Relaxed surfaces of HgIn2Se4 (I-4)

Miller indices refer to the conventional cell with roughly a = 5.8 Å, c = 11.8 Å. A slab's termination, or an adsorbate's site, needn't be the most stable one. Unless it was free, the lattice is the bulk crystal's, which may come from another functional.

A (100) slab (4 Hg, 8 In and 16 Se atoms), relaxed in r2SCAN+rVV10:
28
Lattice="5.8015 0 0 0 11.4349 0 0 0 26.2991" pbc="T T F"
Se 1.091 6.748 6.9
Se 4.285 10.08 6.976
In 5.787 8.513 8.324
Hg 2.699 6.462 8.755
In 3.256 11.029 9.029
Se 4.457 1.627 9.996
Se 1.415 4.167 10.012
Se 1.429 9.763 10.217
Se 4.374 7.433 10.361
In 0.021 5.642 11.58
Hg 0.009 0.044 11.727
In 2.876 2.873 11.68
Se 1.536 7.295 12.943
Se 4.157 9.844 13.05
Se 4.546 4.127 13.249
Se 1.365 1.578 13.356
Hg 2.892 5.761 14.572
In 0.025 8.59 14.619
In 2.88 11.359 14.72
Se 4.329 1.716 15.938
Se 1.472 4.045 16.082
Se 4.245 7.345 16.303
Se 1.486 9.885 16.287
In 5.446 5.311 17.27
Hg 0.201 0.744 17.544
In 2.915 2.795 17.975
Se 4.417 4.362 19.323
Se 1.809 1.03 19.399

A (100) slab (6 Hg, 12 In and 24 Se atoms), relaxed in r2SCAN+rVV10 with the first 18 atoms held:
42
Lattice="5.8015 0 0 0 11.4349 0 0 0 32.1006" pbc="T T F"
Se 1.569 7.318 12.972
Se 4.173 9.834 13.031
Se 1.331 1.601 13.328
Se 4.529 4.117 13.268
In 2.901 0 14.6
Hg 2.901 5.717 14.6
In 0 8.576 14.6
Se 4.47 1.601 15.872
Se 1.272 4.117 15.931
Se 4.232 7.318 16.228
Se 1.628 9.834 16.169
Hg 0 0 17.501
In 2.901 2.859 17.501
In 0 5.717 17.501
Se 1.569 7.318 18.773
Se 4.173 9.834 18.832
Se 1.331 1.601 19.129
Se 4.529 4.117 19.07
Se 1.108 6.742 6.902
Se 4.304 10.073 6.973
In 5.798 8.502 8.326
Hg 2.707 6.462 8.768
In 3.261 11.038 9.012
Se 4.45 1.641 9.981
Se 1.385 4.191 10.025
Se 1.447 9.764 10.208
Se 4.385 7.433 10.368
In 0.034 5.668 11.637
Hg 0.007 0.036 11.685
In 2.874 2.903 11.662
Hg 2.894 5.753 20.416
In 0.027 8.62 20.439
In 2.866 11.386 20.464
Se 4.318 1.716 21.732
Se 1.453 4.047 21.892
Se 4.253 7.359 22.12
Se 1.516 9.908 22.076
In 5.441 5.321 23.089
Hg 0.194 0.745 23.332
In 2.905 2.784 23.775
Se 4.398 4.356 25.127
Se 1.793 1.025 25.199
